Relaxed crystal structures

Bi3FeO7 (P21), relaxed in r2SCAN+U+rVV10:
{"group": "P2_1", "cell": {"a": 6.327, "b": 7.537, "c": 6.637, "beta": 107.32}, "sites": [["Bi", "2a", 0.0113, 0, 0.4898], ["Bi", "2a", 0.4461, 0.7384, 0.4379], ["Bi", "2a", 0.452, 0.482, 0.9826], ["Fe", "2a", 0.0131, 0.2488, 0.0158], ["O", "2a", 0.0558, 0.2871, 0.3103], ["O", "2a", 0.0835, 0.6948, 0.3118], ["O", "2a", 0.1075, 0.4986, 0.9485], ["O", "2a", 0.3142, 0.8157, 0.0898], ["O", "2a", 0.3408, 0.2063, 0.0369], ["O", "2a", 0.3493, 0.4975, 0.6494], ["O", "2a", 0.4224, 0.0063, 0.6917]]}

FeAs2O4 (P42/mbc), relaxed in r2SCAN+U+rVV10:
{"group": "P4_2/mbc", "cell": {"a": 8.468, "c": 5.596}, "sites": [["Fe", "4d", 0, 0.5, 0.25], ["As", "8h", 0.1876, 0.173, 0], ["O", "8g", 0.6835, 0.1835, 0.25], ["O", "8h", 0.1095, 0.6428, 0]]}

FeReO5 (P4/n), relaxed in r2SCAN+U+rVV10:
{"group": "P4/n", "origin": 2, "cell": {"a": 6.446, "c": 4.222}, "sites": [["Re", "2c", 0.25, 0.25, 0.1617], ["Fe", "2b", 0.25, 0.75, 0.5], ["O", "2c", 0.25, 0.25, 0.7566], ["O", "8g", 0.3135, 0.5207, 0.2513]]}

FeReO5 (P4/n), relaxed in r2SCAN+U:
{"group": "P4/n", "origin": 2, "cell": {"a": 6.492, "c": 4.399}, "sites": [["Re", "2c", 0.25, 0.25, 0.1677], ["Fe", "2b", 0.25, 0.75, 0.5], ["O", "2c", 0.25, 0.25, 0.78], ["O", "8g", 0.3019, 0.5201, 0.2596]]}

FeReO5 (C2/c), relaxed in r2SCAN+U+rVV10:
{"group": "C2/c", "cell": {"a": 7.003, "b": 9.189, "c": 6.955, "beta": 109.41}, "sites": [["Fe", "4b", 0, 0.5, 0], ["Re", "4e", 0, 0.1685, 0.25], ["O", "4e", 0, 0.5496, 0.25], ["O", "8f", 0.1012, 0.2816, 0.111], ["O", "8f", 0.1875, 0.0629, 0.4183]]}

FeReO5 (Cc), relaxed in r2SCAN+U+rVV10:
{"group": "Cc", "cell": {"a": 7.693, "b": 8.355, "c": 6.625, "beta": 101.73}, "sites": [["Fe", "4a", 0.046, 0.5265, 0.02], ["Re", "4a", 0.0029, 0.1436, 0.2175], ["O", "4a", 0.9697, 0.5347, 0.2568], ["O", "4a", 0.1237, 0.2753, 0.0988], ["O", "4a", -0.0323, 0.2353, 0.4402], ["O", "4a", 0.119, 0.9731, 0.2902], ["O", "4a", 0.7988, 0.0956, 0.0535]]}

Fe2Cr2O9 (C2/c), relaxed in r2SCAN+U+rVV10:
{"group": "C2/c", "cell": {"a": 9.965, "b": 5.656, "c": 16.506, "beta": 112.97}, "sites": [["Fe", "8f", 0.942, 0.9949, 0.1395], ["Cr", "8f", 0.2361, 0.99, 0.0937], ["O", "4e", 0, 0.8928, 0.25], ["O", "8f", 0.1314, 0.0905, 0.1425], ["O", "8f", 0.8277, 0.2593, 0.1497], ["O", "8f", 0.849, 0.6955, 0.0887], ["O", "8f", 0.1334, 0.9073, 0.995]]}

FeAsO4 (P-1), relaxed in r2SCAN+U+rVV10:
{"group": "P-1", "cell": {"a": 6.075, "b": 5.214, "c": 6.454, "alpha": 109.57, "beta": 76.54, "gamma": 125.86}, "sites": [["Fe", "2i", 0.7209, 0.9933, 0.3037], ["As", "2i", 0.3336, 0.1986, 0.2236], ["O", "2i", 0.0942, 0.2611, 0.3729], ["O", "2i", 0.4092, 0.0449, 0.3747], ["O", "2i", 0.6208, 0.5576, 0.1987], ["O", "2i", 0.2247, -0.0734, 0.9814]]}

FeAsO4 (P-1), relaxed in r2SCAN+U:
{"group": "P-1", "cell": {"a": 6.039, "b": 5.394, "c": 6.503, "alpha": 107.82, "beta": 77.23, "gamma": 125.02}, "sites": [["Fe", "2i", 0.7066, 0.9682, 0.2991], ["As", "2i", 0.333, 0.2007, 0.225], ["O", "2i", 0.0777, 0.2337, 0.365], ["O", "2i", 0.4166, 0.0573, 0.3774], ["O", "2i", 0.6087, 0.5533, 0.207], ["O", "2i", 0.2406, 0.9533, 0.9846]]}

Fe2Cr3O12 (R-3), relaxed in r2SCAN+U+rVV10:
{"group": "R-3", "cell": {"a": 8.602, "c": 23.098}, "sites": [["Fe", "6c", 0, 0, 0.146], ["Fe", "6c", 0, 0, 0.3598], ["Cr", "18f", 0.2837, -0.0016, 0.2491], ["O", "18f", 0.1325, 0.919, 0.1975], ["O", "18f", 0.1874, 0.0002, 0.3099], ["O", "18f", 0.4454, 0.2028, 0.234], ["O", "18f", 0.3674, 0.8657, 0.256]]}

Fe2Cr3O12 (C2/c), relaxed in r2SCAN+U+rVV10:
{"group": "C2/c", "cell": {"a": 10.693, "b": 5.362, "c": 17.605, "beta": 97.91}, "sites": [["Fe", "8f", 0.8557, 0.019, 0.1192], ["Cr", "8f", 0.1676, 1.005, 0.0813], ["Cr", "4e", 0, 0.6738, 0.25], ["O", "8f", 0.0382, 0.0147, 0.121], ["O", "8f", 0.772, 0.3242, 0.1334], ["O", "8f", 0.725, 0.7872, 0.0759], ["O", "8f", 0.1359, 0.8923, 0.9952], ["O", "8f", 0.8756, 0.8607, 0.2136], ["O", "8f", 0.0415, 0.5045, 0.1841]]}

Fe2Cr4O15 (C2), relaxed in r2SCAN+U+rVV10:
{"group": "C2", "cell": {"a": 13.498, "b": 5.346, "c": 8.792, "beta": 95.6}, "sites": [["Fe", "4c", 0.2032, 0, 0.7257], ["Cr", "4c", 0.3512, 0.5104, 0.6398], ["Cr", "4c", 0.1141, 0.4885, 0.9294], ["O", "4c", 0.261, 0.312, 0.669], ["O", "4c", 0.3096, 0.8001, 0.6629], ["O", "4c", 0.1149, 0.2169, 0.8489], ["O", "4c", 0.131, 0.7032, 0.8051], ["O", "4c", 0.3825, 0.4784, 0.4615], ["O", "4c", 0.4435, 0.4579, 0.7585], ["O", "4c", 0.2027, 0.5041, 0.0646], ["O", "2a", 0, 0.5356, 0]]}

Fe2Cr4O15 (P1), relaxed in r2SCAN+U+rVV10:
{"group": "P1", "cell": {"a": 9.67, "b": 5.076, "c": 6.455, "alpha": 95.63, "beta": 89.31, "gamma": 101.41}, "sites": [["Fe", "1a", 0, 0, 0], ["Fe", "1a", 0.3374, 0.583, 0.5156], ["Cr", "1a", 0.242, 0.6016, 0.0254], ["Cr", "1a", 0.0967, -0.0204, 0.4947], ["Cr", "1a", 0.7684, 0.4188, 0.0164], ["Cr", "1a", 0.5659, 0.2109, 0.6233], ["O", "1a", 0.1074, 0.373, 0.0842], ["O", "1a", 0.1842, 0.8755, 0.9854], ["O", "1a", 0.8895, 0.6344, 0.9062], ["O", "1a", 0.8228, 0.1345, 0.0301], ["O", "1a", 0.3547, 0.6654, 0.2228], ["O", "1a", 0.318, 0.495, 0.8144], ["O", "1a", 0.2321, 0.2085, 0.439], ["O", "1a", 0.1522, 0.7018, 0.5307], ["O", "1a", 0.4386, 0.9446, 0.6271], ["O", "1a", 0.5139, 0.4406, 0.4978], ["O", "1a", -0.0125, 0.923, 0.2954], ["O", "1a", 0.0181, 0.0823, 0.7054], ["O", "1a", 0.739, 0.5431, 0.2384], ["O", "1a", 0.6083, 0.3516, 0.8781], ["O", "1a", 0.6988, 0.1305, 0.5153]]}

Fe2Cr4O15 (C2), relaxed in r2SCAN+U+rVV10:
{"group": "C2", "cell": {"a": 14.366, "b": 5.46, "c": 8.548, "beta": 123.83}, "sites": [["Fe", "4c", 0.3114, 0.005, 0.3234], ["Cr", "4c", 0.3977, 0.5118, 0.5909], ["Cr", "4c", 0.1282, 0.4934, 0.0217], ["O", "4c", 0.3962, 0.2859, 0.4592], ["O", "4c", 0.4123, 0.7779, 0.5119], ["O", "4c", 0.1903, 0.2401, 0.1215], ["O", "4c", 0.2064, 0.7186, 0.1503], ["O", "4c", 0.2759, 0.513, 0.5676], ["O", "4c", 0.4967, 0.4777, 0.8039], ["O", "4c", 0.1142, 0.5033, 0.8202], ["O", "2a", 0, 0.502, 0]]}
